Relaxed crystal structures

Ag2CuSbO4 (Cmmm), relaxed in r2SCAN+rVV10:
{"group": "Cmmm", "cell": {"a": 6.415, "b": 11.236, "c": 3.129}, "sites": [["Ag", "4e", 0.25, 0.25, 0], ["Cu", "2a", 0, 0, 0], ["Sb", "2c", 0.5, 0, 0.5], ["O", "4h", 0.1962, 0, 0.5], ["O", "4i", 0, 0.3787, 0]]}

Ag2CuSbO4 (P2/c), relaxed in r2SCAN+rVV10:
{"group": "P2/c", "cell": {"a": 5.593, "b": 7.108, "c": 5.388, "beta": 87.63}, "sites": [["Sb", "2e", 0, 0.1096, 0.25], ["Ag", "2e", 0, 0.5914, 0.25], ["Cu", "2f", 0.5, 0.3366, 0.25], ["Ag", "2f", 0.5, 0.2654, 0.75], ["O", "4g", 0.1885, 0.0896, 0.5596], ["O", "4g", 0.2113, 0.3105, 0.1128]]}

Ag2CuSbO4 (P2/c), relaxed in r2SCAN+rVV10:
{"group": "P2/c", "cell": {"a": 12.685, "b": 7.248, "c": 5.274, "beta": 105.27}, "sites": [["Sb", "4g", 0.2412, 0.1207, 0.2175], ["Ag", "4g", 0.232, 0.5916, 0.2172], ["Cu", "2e", 0, 0.283, 0.25], ["Cu", "2e", 0, 0.0824, 0.75], ["Ag", "2f", 0.5, 0.3053, 0.25], ["Ag", "2f", 0.5, 0.1083, 0.75], ["O", "4g", 0.3265, 0.0838, 0.5932], ["O", "4g", 0.3337, 0.3134, 0.1425], ["O", "4g", 0.1528, 0.0843, 0.8413], ["O", "4g", 0.1445, 0.3083, 0.2881]]}

Ag2CuSbO4 (P4122), relaxed in r2SCAN+rVV10:
{"group": "P4_122", "cell": {"a": 6.697, "c": 9.371}, "sites": [["Sb", "4b", 0.5, 0.2829, 0], ["Ag", "4b", 0.5, 0.8004, 0], ["Cu", "4a", 0, 0.1206, 0], ["Ag", "4a", 0, 0.7283, 0], ["O", "8d", 0.7015, 0.5037, 0.0346], ["O", "8d", 0.283, 0.0856, 1.012]]}

Ag2CuSbO4 (P1), relaxed in r2SCAN+rVV10:
{"group": "P1", "cell": {"a": 5.23, "b": 5.234, "c": 40.403, "alpha": 88.99, "beta": 90.5, "gamma": 118.01}, "sites": [["Sb", "1a", 0.333, 0.667, 0], ["Sb", "1a", 0.673, 0.3261, -0.0001], ["O", "1a", 0.3872, -0.0016, 0.0272], ["O", "1a", 0.0081, 0.3766, 0.0272], ["O", "1a", 0.6204, 0.6095, 0.0276], ["O", "1a", 0.6247, -0.0048, 0.9724], ["O", "1a", -0.0022, 0.6226, 0.9726], ["O", "1a", 0.386, 0.384, 0.9724], ["Ag", "1a", 0.0148, 0.0035, 0.0583], ["Ag", "1a", 0.5149, 0.473, 0.0828], ["Sb", "1a", -0.1433, 0.1505, 0.1412], ["Sb", "1a", 0.1935, 0.8088, 0.1404], ["O", "1a", -0.0936, 0.4818, 0.1682], ["O", "1a", 0.5278, 0.8547, 0.1685], ["O", "1a", 0.142, 1.0902, 0.168], ["O", "1a", 0.1425, 0.4773, 0.1132], ["O", "1a", 0.5215, 1.0995, 0.1134], ["O", "1a", -0.0959, 0.8646, 0.1128], ["Ag", "1a", 0.5271, 0.4475, 0.199], ["Ag", "1a", 0.4039, 0.8975, 0.2238], ["Sb", "1a", 0.0766, 0.1979, 0.2801], ["Sb", "1a", 0.7344, 0.5328, 0.2821], ["O", "1a", 0.7763, 0.8714, 0.3079], ["O", "1a", 0.4048, 0.2413, 0.3083], ["O", "1a", 1.0299, 0.4842, 0.3087], ["O", "1a", 1.0162, 0.8611, 0.2537], ["O", "1a", 0.4054, 0.4908, 0.2528], ["O", "1a", 0.7914, 0.2591, 0.2536], ["Ag", "1a", 0.2673, 0.6953, 0.353], ["Ag", "1a", -0.0931, -0.0025, 0.3579], ["Sb", "1a", 0.1496, -0.1095, 0.4287], ["Cu", "1a", -0.1826, 0.2273, 0.4289], ["Cu", "1a", 0.4889, 0.5619, 0.4283], ["O", "1a", 0.4836, 0.2176, 0.4534], ["O", "1a", 0.1872, 0.5874, 0.4559], ["O", "1a", -0.1455, -0.0793, 0.4576], ["O", "1a", -0.1765, 0.5719, 0.4055], ["O", "1a", 0.1201, 0.1995, 0.4029], ["O", "1a", 0.4508, 0.8675, 0.4014], ["Cu", "1a", 0.4935, 0.2207, 0.4989], ["Cu", "1a", 0.1993, 0.5862, 0.5004], ["Cu", "1a", -0.1058, -0.0443, 0.5022], ["Sb", "1a", 0.239, 0.2834, 0.5724], ["Cu", "1a", -0.0942, 0.6161, 0.5718], ["Cu", "1a", 0.5695, -0.047, 0.572], ["O", "1a", 0.5721, 0.614, 0.5954], ["O", "1a", 0.2728, -0.015, 0.5997], ["O", "1a", -0.0602, 0.3135, 0.5989], ["O", "1a", -0.094, -0.0424, 0.5479], ["O", "1a", 0.2033, 0.5835, 0.5451], ["O", "1a", 0.5279, 0.249, 0.544], ["Ag", "1a", 0.6051, 0.6455, 0.6477], ["Ag", "1a", 0.2906, -0.0021, 0.6516], ["Ag", "1a", -0.0519, 0.322, 0.65], ["Sb", "1a", 0.6559, 0.3632, 0.7275], ["Cu", "1a", 0.3256, 0.697, 0.7274], ["Cu", "1a", -0.0134, 0.027, 0.7277], ["O", "1a", 0.9837, 0.6886, 0.7512], ["O", "1a", 0.6833, 0.0569, 0.7541], ["O", "1a", 0.357, 0.3938, 0.7539], ["O", "1a", 0.324, 0.0311, 0.7035], ["O", "1a", 0.6269, 0.6635, 0.6992], ["O", "1a", 0.9586, 0.3348, 0.7007], ["Ag", "1a", -0.0029, 0.6959, 0.8064], ["Ag", "1a", 0.6608, 0.0216, 0.8081], ["Ag", "1a", 0.3219, 0.354, 0.8078], ["Ag", "1a", 0.0065, 0.0233, 0.8622], ["Ag", "1a", 0.3329, 0.6919, 0.8623], ["Ag", "1a", 0.6742, 0.3646, 0.8623], ["Ag", "1a", -0.003, 0.6841, 0.9173], ["Ag", "1a", 0.6672, 0.0098, 0.9166], ["Ag", "1a", 0.3198, 0.334, 0.9171]]}

Ag2CuSbO4 (P21/c), relaxed in r2SCAN+rVV10:
{"group": "P2_1/c", "cell": {"a": 7.061, "b": 5.278, "c": 5.402, "beta": 98.28}, "sites": [["Sb", "2a", 0, 0, 0], ["Cu", "2b", 0.5, 0, 0], ["Ag", "4e", 0.3182, 0.5336, 0.0305], ["O", "4e", 0.9396, 0.1889, 0.2953], ["O", "4e", 0.2731, 1.0952, 0.0931]]}

Ag2CuSbO4 (P-1), relaxed in r2SCAN+rVV10:
{"group": "P-1", "cell": {"a": 7.409, "b": 7.459, "c": 7.066, "alpha": 94.03, "beta": 88.12, "gamma": 119.27}, "sites": [["Sb", "1d", 0.5, 0, 0], ["Sb", "1c", 0, 0.5, 0], ["Sb", "1e", 0.5, 0.5, 0], ["Cu", "1f", 0.5, 0, 0.5], ["Cu", "1g", 0, 0.5, 0.5], ["Cu", "1h", 0.5, 0.5, 0.5], ["O", "2i", 0.1995, 0.7989, 0.0085], ["O", "2i", 0.2087, 0.4195, 0.0724], ["O", "2i", 0.5919, 0.7984, 0.0556], ["O", "2i", 0.4831, 0.0699, 0.2715], ["O", "2i", 0.9497, 0.5378, 0.2704], ["O", "2i", 0.5688, 0.4994, 0.2629], ["Ag", "2i", 0.1299, 0.8836, 0.3346], ["Ag", "2i", 0.1217, 0.2441, 0.3336], ["Ag", "2i", 0.7546, 0.8667, 0.3367]]}

Ag2CuSbO4 (P1), relaxed in r2SCAN+rVV10:
{"group": "P1", "cell": {"a": 5.232, "b": 5.184, "c": 13.38, "alpha": 89.22, "beta": 91.31, "gamma": 119.86}, "sites": [["Sb", "1a", 0.333, 0.667, 0], ["Sb", "1a", 0.6673, 0.3321, -0.0002], ["O", "1a", 0.3649, 0, 0.0788], ["O", "1a", 0.0016, 0.3452, 0.078], ["O", "1a", 0.655, 0.6524, 0.0786], ["O", "1a", 0.6149, -0.001, 0.9142], ["O", "1a", -0.0045, 0.6233, 0.9171], ["O", "1a", 0.3739, 0.3778, 0.9172], ["Cu", "1a", -0.0253, -0.0043, 0.1569], ["Sb", "1a", 0.2963, 0.0083, 0.3435], ["Cu", "1a", -0.0441, 0.3375, 0.3399], ["Cu", "1a", 0.626, 0.6783, 0.3415], ["O", "1a", 0.6335, 0.3485, 0.4152], ["O", "1a", 0.2901, 0.6653, 0.4153], ["O", "1a", 0.0016, 0.023, 0.4288], ["O", "1a", -0.0403, 0.7069, 0.2599], ["O", "1a", 0.2416, 0.2895, 0.2554], ["O", "1a", 0.6242, 1.0074, 0.271], ["Ag", "1a", 0.6465, 0.3402, 0.5833], ["Ag", "1a", 0.31, 0.6668, 0.5833], ["Ag", "1a", -0.0212, 0.0037, 0.5884], ["Ag", "1a", -0.0124, 0.6676, 0.7497], ["Ag", "1a", 0.6561, 0.0006, 0.7485], ["Ag", "1a", 0.3216, 0.3342, 0.7498]]}

Ag2CuSbO4 (P-1), relaxed in r2SCAN+rVV10:
{"group": "P-1", "cell": {"a": 6.098, "b": 6.125, "c": 13.49, "alpha": 94.33, "beta": 86.36, "gamma": 120.43}, "sites": [["Cu", "1a", 0, 0, 0], ["Cu", "1e", 0.5, 0.5, 0], ["Sb", "2i", 0.8815, 0.6409, 0.8186], ["Sb", "2i", 0.3861, 0.1368, 0.8206], ["Cu", "2i", 0.8879, 0.1507, 0.8238], ["O", "2i", 0.7503, 0.8413, 0.8972], ["O", "2i", 0.1786, 0.8441, 0.9101], ["O", "2i", 0.6739, 0.3599, 0.914], ["O", "2i", 0.2032, 0.2818, 0.9073], ["O", "2i", 0.0323, 0.4567, 0.7539], ["O", "2i", 0.5608, 0.4515, 0.7418], ["O", "2i", 0.08, 0.9463, 0.7348], ["O", "2i", 0.5739, 0.9956, 0.7525], ["Ag", "2i", 0.0813, 0.4307, 0.5905], ["Ag", "2i", 0.5827, 0.419, 0.5751], ["Ag", "2i", 0.0859, 0.9152, 0.5698], ["Ag", "2i", 0.5724, 0.9216, 0.5901]]}

Ag2CuSbO4 (P1), relaxed in r2SCAN+rVV10:
{"group": "P1", "cell": {"a": 5.2, "b": 5.197, "c": 39.928, "alpha": 86.88, "beta": 90.84, "gamma": 117.6}, "sites": [["Sb", "1a", 0.333, 0.667, 0], ["Sb", "1a", 0.6705, 0.3299, 0.0001], ["O", "1a", 0.3487, -0.0062, 0.0264], ["O", "1a", 0.0068, 0.3358, 0.0264], ["O", "1a", 0.6438, 0.6314, 0.0255], ["O", "1a", 0.6201, 0.0071, 0.9724], ["O", "1a", 0.0004, 0.6269, 0.9723], ["O", "1a", 0.3895, 0.3962, 0.9714], ["Cu", "1a", 0.0347, 0.0113, 0.0552], ["Sb", "1a", 0.3981, 0.6937, 0.1107], ["Sb", "1a", 0.7372, 0.3548, 0.1107], ["O", "1a", 0.7245, 0.028, 0.0844], ["O", "1a", 0.0619, 0.6907, 0.0844], ["O", "1a", 0.4244, 0.39, 0.0855], ["O", "1a", 0.4548, 0.0159, 0.1386], ["O", "1a", 0.0694, 0.4012, 0.1385], ["O", "1a", 0.6793, 0.6255, 0.1397], ["Ag", "1a", 0.07, 0.0051, 0.1687], ["Ag", "1a", 0.5495, 0.4778, 0.1943], ["Sb", "1a", -0.1168, 0.131, 0.2533], ["Sb", "1a", 0.2249, 0.7898, 0.2534], ["O", "1a", -0.0734, 0.4537, 0.2811], ["O", "1a", 0.5575, 0.8228, 0.2811], ["O", "1a", 0.1705, 1.0671, 0.2811], ["O", "1a", 0.173, 0.4674, 0.2256], ["O", "1a", 0.5508, 1.0893, 0.2256], ["O", "1a", -0.0587, 0.8576, 0.2251], ["Ag", "1a", -0.1267, 0.4231, 0.3373], ["Ag", "1a", 0.551, 0.7605, 0.3376], ["Ag", "1a", 0.2168, 0.0984, 0.3372], ["Ag", "1a", -0.1357, 0.0574, 0.3927], ["Ag", "1a", 0.1971, 0.7265, 0.3914], ["Ag", "1a", 0.5319, 0.39, 0.3918], ["Sb", "1a", 0.1947, 0.3604, 0.4731], ["Cu", "1a", -0.137, 0.6963, 0.4729], ["Cu", "1a", 0.5263, 0.0263, 0.473], ["O", "1a", 0.5244, 0.6837, 0.4976], ["O", "1a", 0.2197, 0.0477, 0.5016], ["O", "1a", -0.1118, 0.3777, 0.5005], ["O", "1a", -0.1292, 0.0445, 0.4488], ["O", "1a", 0.171, 0.6782, 0.4463], ["O", "1a", 0.5004, 0.3424, 0.4465], ["Ag", "1a", 0.5522, 0.6989, 0.5503], ["Ag", "1a", 0.2403, 0.0513, 0.5538], ["Ag", "1a", -0.1053, 0.3723, 0.552], ["Sb", "1a", 0.5961, 0.386, 0.631], ["Cu", "1a", 0.2645, 0.7185, 0.6304], ["Cu", "1a", -0.0727, 0.0512, 0.6306], ["O", "1a", 0.9285, 0.7098, 0.6537], ["O", "1a", 0.6302, 0.0806, 0.6598], ["O", "1a", 0.302, 0.4115, 0.6596], ["O", "1a", 0.2721, 0.0687, 0.6066], ["O", "1a", 0.5645, 0.6953, 0.6029], ["O", "1a", 0.8976, 0.362, 0.6038], ["Ag", "1a", -0.026, 0.7377, 0.7056], ["Cu", "1a", 0.6386, 0.0786, 0.7056], ["Cu", "1a", 0.3156, 0.4031, 0.7055], ["Sb", "1a", 0.3556, 0.0929, 0.7803], ["Cu", "1a", 0.0232, 0.4264, 0.7809], ["Cu", "1a", 0.689, 0.7602, 0.7809], ["O", "1a", 0.0215, 0.7672, 0.7573], ["O", "1a", 0.3242, 0.4005, 0.7512], ["O", "1a", 0.6531, 1.0724, 0.7512], ["O", "1a", 0.6761, 0.4047, 0.8047], ["O", "1a", 0.3842, 0.7776, 0.807], ["O", "1a", 0.0502, 0.1122, 0.807], ["Ag", "1a", 0.6873, 0.3955, 0.8608], ["Ag", "1a", 0.3556, 0.7277, 0.862], ["Ag", "1a", 0.0196, 0.0631, 0.8617], ["Ag", "1a", 0.0016, 0.693, 0.9159], ["Ag", "1a", 0.6786, 0.0299, 0.9163], ["Ag", "1a", 0.3341, 0.3541, 0.9161]]}

Ag2CuSbO4 (P1), relaxed in r2SCAN+rVV10:
{"group": "P1", "cell": {"a": 5.17, "b": 5.175, "c": 39.327, "alpha": 88.49, "beta": 88.47, "gamma": 118.07}, "sites": [["Sb", "1a", 0.333, 0.667, 0], ["Sb", "1a", 0.6685, 0.3296, 0], ["O", "1a", 0.3374, -0.0048, 0.0263], ["O", "1a", -0.0025, 0.3353, 0.0266], ["O", "1a", 0.6409, 0.6381, 0.0255], ["O", "1a", 0.6284, 0.0059, 0.9714], ["O", "1a", 0.0083, 0.6246, 0.9714], ["O", "1a", 0.3952, 0.393, 0.9705], ["Cu", "1a", 0.0152, 0.021, 0.0575], ["Sb", "1a", 0.3555, 0.7026, 0.1126], ["Sb", "1a", 0.6901, 0.3685, 0.1126], ["O", "1a", 0.6776, 0.0414, 0.0854], ["O", "1a", 0.029, 0.6927, 0.0851], ["O", "1a", 0.3881, 0.4006, 0.0857], ["O", "1a", 0.3653, 0.0297, 0.1396], ["O", "1a", 0.0175, 0.3796, 0.1392], ["O", "1a", 0.6595, 0.6722, 0.139], ["Cu", "1a", 0.0426, 0.0409, 0.1688], ["Sb", "1a", 0.3991, 0.7189, 0.2253], ["Sb", "1a", 0.7359, 0.3832, 0.2252], ["O", "1a", 0.7277, 0.0552, 0.1977], ["O", "1a", 0.0715, 0.7101, 0.1984], ["O", "1a", 0.4326, 0.4163, 0.1993], ["O", "1a", 0.421, 0.0435, 0.252], ["O", "1a", 0.0575, 0.3962, 0.2522], ["O", "1a", 0.702, 0.687, 0.253], ["Cu", "1a", 0.0242, 0.0231, 0.2774], ["Sb", "1a", 0.3266, 0.004, 0.3406], ["Cu", "1a", -0.013, 0.3348, 0.3396], ["Cu", "1a", 0.6612, 0.6733, 0.34], ["O", "1a", 0.6518, 0.331, 0.3654], ["O", "1a", 0.3165, 0.6553, 0.3656], ["O", "1a", 0.0196, 0.0037, 0.3718], ["O", "1a", 0.0082, 0.7181, 0.3132], ["O", "1a", 0.2858, 0.2989, 0.3116], ["O", "1a", 0.6716, 0.0122, 0.3162], ["Ag", "1a", 0.6773, 0.3298, 0.4189], ["Ag", "1a", 0.3407, 0.6578, 0.419], ["Ag", "1a", 0.027, 0.0051, 0.4237], ["Sb", "1a", 0.3779, 0.3534, 0.5007], ["Cu", "1a", 0.0453, 0.686, 0.5008], ["Cu", "1a", 0.7067, 0.0193, 0.5011], ["O", "1a", 0.6989, 0.6767, 0.5259], ["O", "1a", 0.3973, 0.0449, 0.5296], ["O", "1a", 0.0667, 0.3759, 0.5287], ["O", "1a", 0.0511, 0.0272, 0.4766], ["O", "1a", 0.3558, 0.6609, 0.4722], ["O", "1a", 0.6846, 0.3284, 0.4723], ["Ag", "1a", 0.7211, 0.7038, 0.5793], ["Ag", "1a", 0.4039, 0.0534, 0.5828], ["Ag", "1a", 0.0635, 0.3798, 0.5812], ["Sb", "1a", 0.7456, 0.4036, 0.6614], ["Cu", "1a", 0.4146, 0.7373, 0.6615], ["Cu", "1a", 0.0768, 0.0679, 0.6616], ["O", "1a", 0.0646, 0.7235, 0.6864], ["O", "1a", 0.7608, 0.0878, 0.689], ["O", "1a", 0.4318, 0.423, 0.6888], ["O", "1a", 0.4223, 0.0773, 0.6362], ["O", "1a", 0.7296, 0.7148, 0.6324], ["O", "1a", 0.0612, 0.3849, 0.6336], ["Ag", "1a", 0.0641, 0.7243, 0.7432], ["Ag", "1a", 0.7278, 0.0548, 0.7445], ["Ag", "1a", 0.3954, 0.3917, 0.7444], ["Ag", "1a", 0.0506, 0.0426, 0.8004], ["Ag", "1a", 0.3815, 0.7111, 0.8007], ["Ag", "1a", 0.7186, 0.3798, 0.8006], ["Ag", "1a", 0.3711, 0.0322, 0.8585], ["Ag", "1a", 0.0368, 0.3635, 0.8584], ["Ag", "1a", 0.7034, 0.6984, 0.8585], ["Ag", "1a", 0.0245, 0.6891, 0.9149], ["Ag", "1a", 0.6963, 0.0197, 0.915], ["Ag", "1a", 0.3516, 0.3459, 0.9149]]}

Ag2CuSbO4 (C2/m), relaxed in r2SCAN+rVV10:
{"group": "C2/m", "cell": {"a": 18.603, "b": 3.004, "c": 12.777, "beta": 119.36}, "sites": [["Ag", "4i", 0.0803, 0, 0.8161], ["Ag", "4i", 0.3089, 0, 0.2184], ["Ag", "4i", 0.3091, 0, 0.9864], ["Cu", "2a", 0, 0, 0], ["Cu", "4i", 0.1517, 0, 0.4925], ["Sb", "2d", 0, 0.5, 0.5], ["Sb", "4i", 0.3715, 0, 0.7595], ["O", "4i", 0.0081, 0, 0.6082], ["O", "4i", 0.0498, 0, 0.2142], ["O", "4i", 0.2025, 0, 0.2542], ["O", "4i", 0.3286, 0, 0.5868], ["O", "4i", 0.3779, 0, 0.4319], ["O", "4i", 0.4187, 0, 0.9391]]}

AgCuSbO4 (P2/c), relaxed in r2SCAN+rVV10:
{"group": "P2/c", "cell": {"a": 3.012, "b": 6.43, "c": 17.444, "beta": 100.91}, "sites": [["Ag", "2f", 0.5, 0.0593, 0.25], ["Ag", "2e", 0, 0.4405, 0.25], ["Cu", "4g", 0.1148, 0.2457, 0.1037], ["Sb", "4g", 0.6086, 0.7474, 0.1009], ["O", "4g", 0.0268, 0.732, 0.0259], ["O", "4g", 0.1927, 0.7563, 0.1788], ["O", "4g", 0.6361, 0.4388, 0.1207], ["O", "4g", 0.6151, 0.0548, 0.1066]]}
